Relaxed point defects in CsAlTe2 (C2/c)

Each is one defect in a periodic cell, named by the atoms that it adds and removes. Nearby atoms may have rearranged, and its site needn't be the most stable one. Unless it was free, the lattice is the bulk crystal's, which may come from another functional.

Zn in place of one Al atom (Al11Cs12Te24Zn, charge +1), relaxed in r2SCAN+rVV10:
48
Lattice="0 13.251 0 1.2191 6.6255 -11.9317 -12.154 6.6255 0.1141" pbc="T T T"
Te -1.635 14.746 -11.36
Te -5.519 21.33 -11.18
Te -10.32 14.67 -10.958
Al -3.565 13.201 -10.491
Cs -3.656 17.99 -10.471
Cs 0.544 11.695 -10.446
Zn 0.568 18.826 -10.429
Cs -7.421 11.359 -10.263
Al -7.493 19.832 -10.27
Te -0.71 8.039 -9.795
Te -5.556 14.677 -9.591
Te -9.451 21.347 -9.408
Te -2.941 11.733 -8.406
Te -6.916 18.415 -8.146
Te -10.697 11.525 -8.028
Al -0.369 6.614 -7.474
Al -4.858 13.294 -7.459
Cs -5.003 8.503 -7.362
Cs -0.824 15.058 -7.42
Cs -8.775 15.086 -7.294
Al -8.87 19.941 -7.257
Te -2.613 18.675 -6.861
Te -6.77 11.812 -6.453
Te -10.768 18.411 -6.3
Te 0.019 8.142 -5.394
Te -4.232 14.831 -5.426
Te -8.303 8.174 -5.16
Al -2.018 6.677 -4.602
Cs -2.153 11.459 -4.622
Al -6.127 13.314 -4.411
Cs -6.162 18.123 -4.408
Cs -10.142 11.46 -4.205
Al -10.24 19.932 -4.214
Te -3.979 8.151 -3.681
Te -0.15 14.741 -3.553
Te -8.048 14.811 -3.414
Te -1.458 5.193 -2.5
Te -5.451 11.851 -2.35
Te -9.619 18.713 -1.941
Al -3.396 6.692 -1.571
Cs -7.216 8.531 -1.479
Cs -3.461 15.106 -1.527
Al -7.405 13.296 -1.37
Cs -11.402 15.078 -1.401
Al -11.884 19.867 -1.345
Te -1.538 11.512 -0.781
Te -5.343 5.153 -0.683
Te -9.308 11.722 -0.418

Zn in place of one Al atom (Al11Cs12Te24Zn, atomic moments summing to 0.6 μB), relaxed in r2SCAN+rVV10:
48
Lattice="0 13.251 0 1.2191 6.6255 -11.9317 -12.154 6.6255 0.1141" pbc="T T T"
Te -1.619 14.75 -11.317
Te -9.961 14.754 -11.187
Te -5.583 21.38 -11.228
Zn 0.564 6.144 -10.437
Cs 0.537 11.601 -10.434
Al -3.545 13.199 -10.432
Cs -3.438 18.11 -10.411
Cs -7.63 11.462 -10.321
Al -7.51 19.827 -10.326
Te -1.089 8.119 -9.578
Te -5.509 14.711 -9.542
Te -9.471 21.34 -9.452
Te -2.903 11.761 -8.332
Te -6.896 18.391 -8.22
Te -10.9 11.622 -8.088
Al -0.605 6.65 -7.44
Cs -4.842 8.456 -7.401
Al -4.841 13.301 -7.421
Cs -8.913 15.016 -7.405
Cs -0.788 15.039 -7.437
Al -8.846 19.916 -7.335
Te -2.687 18.496 -6.628
Te -6.754 11.776 -6.481
Te -10.764 18.377 -6.417
Te -0.098 8.14 -5.327
Te -4.212 14.786 -5.346
Te -8.251 8.144 -5.247
Al -2.067 6.633 -4.483
Cs -2.122 11.453 -4.509
Al -6.129 13.256 -4.407
Cs -6.161 18.089 -4.409
Cs -10.19 11.448 -4.319
Al -10.186 19.876 -4.334
Te -4.034 8.121 -3.591
Te -0.037 14.725 -3.63
Te -8.082 14.756 -3.496
Te -1.449 5.176 -2.383
Te -5.463 11.828 -2.309
Te -9.538 18.53 -2.167
Al -3.415 6.669 -1.492
Cs -7.36 8.477 -1.433
Al -7.427 13.309 -1.403
Cs -3.309 15.04 -1.426
Cs -11.429 15.052 -1.392
Al -11.657 19.893 -1.388
Te -1.34 11.595 -0.728
Te -5.34 5.114 -0.599
Te -9.346 11.749 -0.491

Zn in place of one Al atom (Al31Cs32Te64Zn, charge -1), relaxed in r2SCAN+rVV10:
128
Lattice="-5.2704 13.251 11.9697 -5.2704 -13.251 11.9697 8.2998 0 17.8025" pbc="T T T"
Te -0.04 -1.526 3.653
Cs -1.969 -4.79 4.489
Al -1.962 0.024 4.453
Te -1.36 1.485 6.6
Cs 0.741 -1.779 7.402
Al -3.291 -0.039 7.477
Cs -3.293 4.821 7.475
Te -1.182 -5.139 8.331
Te -2.672 -1.488 9.593
Al -0.56 -6.578 10.437
Al 3.492 0.052 10.398
Cs -0.552 1.786 10.415
Cs -4.603 -4.835 10.475
Al -4.608 0.041 10.477
Cs -4.603 8.46 10.47
Te -2.495 -8.104 11.327
Te 1.552 -1.482 11.284
Te -2.494 5.129 11.327
Te -3.979 -11.73 12.524
Te 0.067 -5.134 12.542
Te 4.111 1.488 12.508
Te -3.99 1.493 12.58
Al -1.879 -6.665 13.427
Cs -1.878 -1.79 13.427
Al 2.171 -0.042 13.392
Cs 2.172 4.824 13.4
Al -1.885 6.583 13.427
Al -5.93 -0.036 13.466
Te -3.828 -5.147 14.32
Te 0.22 1.481 14.273
Te -3.828 8.099 14.323
Te -1.258 -8.116 15.526
Te 2.792 -1.483 15.493
Te -1.245 5.14 15.527
Te -5.302 -1.481 15.564
Cs -3.292 -11.518 16.325
Al -3.197 -6.588 16.42
Cs 0.866 -4.825 16.39
Al 0.852 0.042 16.379
Cs 5.02 1.73 16.438
Cs -3.19 1.791 16.427
Al -3.194 6.662 16.42
Cs -7.245 -4.834 16.457
Te 2.978 5.13 17.24
Te -5.131 -8.118 17.317
Te -1.094 -1.484 17.272
Te -5.135 5.137 17.319
Te -2.573 -5.136 18.52
Te -6.614 1.489 18.544
Te 1.475 1.488 18.474
Te -2.566 8.108 18.518
Cs 3.73 -1.749 19.334
Zn 7.634 -0.059 19.293
Al 3.588 6.589 19.337
Cs -0.468 -8.427 19.366
Al -4.511 -6.669 19.413
Cs -4.533 -1.781 19.425
Al -0.461 -0.037 19.372
Cs -0.461 4.828 19.378
Al -4.509 6.586 19.415
Al -8.562 -0.039 19.454
Te 1.659 -5.129 20.229
Te 5.669 1.506 20.234
Te 1.638 8.115 20.222
Te -2.402 -11.765 20.256
Te -6.454 -5.148 20.305
Te -2.407 1.483 20.272
Te 4.209 5.152 21.439
Te -3.879 -8.107 21.518
Te -7.91 -1.479 21.525
Te 0.164 -1.488 21.466
Te -3.889 5.14 21.517
Te 0.162 11.77 21.48
Al 2.269 -6.585 22.326
Cs 2.335 1.776 22.305
Al 2.272 6.676 22.328
Al -5.828 -6.585 22.41
Cs -1.775 -4.829 22.368
Al -1.78 0.03 22.368
Cs -5.884 1.781 22.433
Cs -1.775 8.426 22.368
Al -9.894 0.024 22.475
Te 0.324 -8.11 23.219
Te 4.367 -1.491 23.214
Te 0.335 5.138 23.218
Te -3.722 -1.492 23.267
Te 2.891 -5.141 24.428
Te 2.888 8.12 24.431
Te -5.227 -5.124 24.505
Te -1.155 1.483 24.465
Al 0.954 -6.668 25.322
Cs 0.969 -1.782 25.309
Al 0.951 6.587 25.319
Cs -7.312 -1.743 25.401
Al -3.1 -0.042 25.362
Cs -3.106 4.827 25.358
Cs 0.962 11.47 25.362
Te -0.989 -5.14 26.215
Te 3.052 1.481 26.189
Te -0.996 8.104 26.215
Te -5.037 1.482 26.261
Te 1.581 -8.112 27.419
Te 1.583 5.142 27.418
Te -2.457 -1.481 27.463
Al -0.359 -6.588 28.315
Cs -4.415 -4.825 28.343
Cs -0.358 1.79 28.307
Al -0.363 6.662 28.314
Al -4.406 0.041 28.357
Te 1.761 11.713 29.106
Te -6.346 -1.484 29.241
Te 1.75 -1.49 29.173
Te -2.307 5.136 29.208
Te 0.261 -5.137 30.413
Te 0.262 8.106 30.408
Te -3.783 1.487 30.461
Cs 2.357 -8.51 31.272
Cs -1.688 -1.789 31.311
Al -5.731 -0.041 31.342
Cs 2.366 4.84 31.269
Al -1.676 6.586 31.307
Te 0.426 1.49 32.152
Te -1.06 5.137 33.409
Al 1.049 0.044 34.258
Cs -2.997 1.785 34.318
Te -0.878 -1.494 35.144
Cs -0.275 4.82 37.261
Te -2.199 1.48 38.129
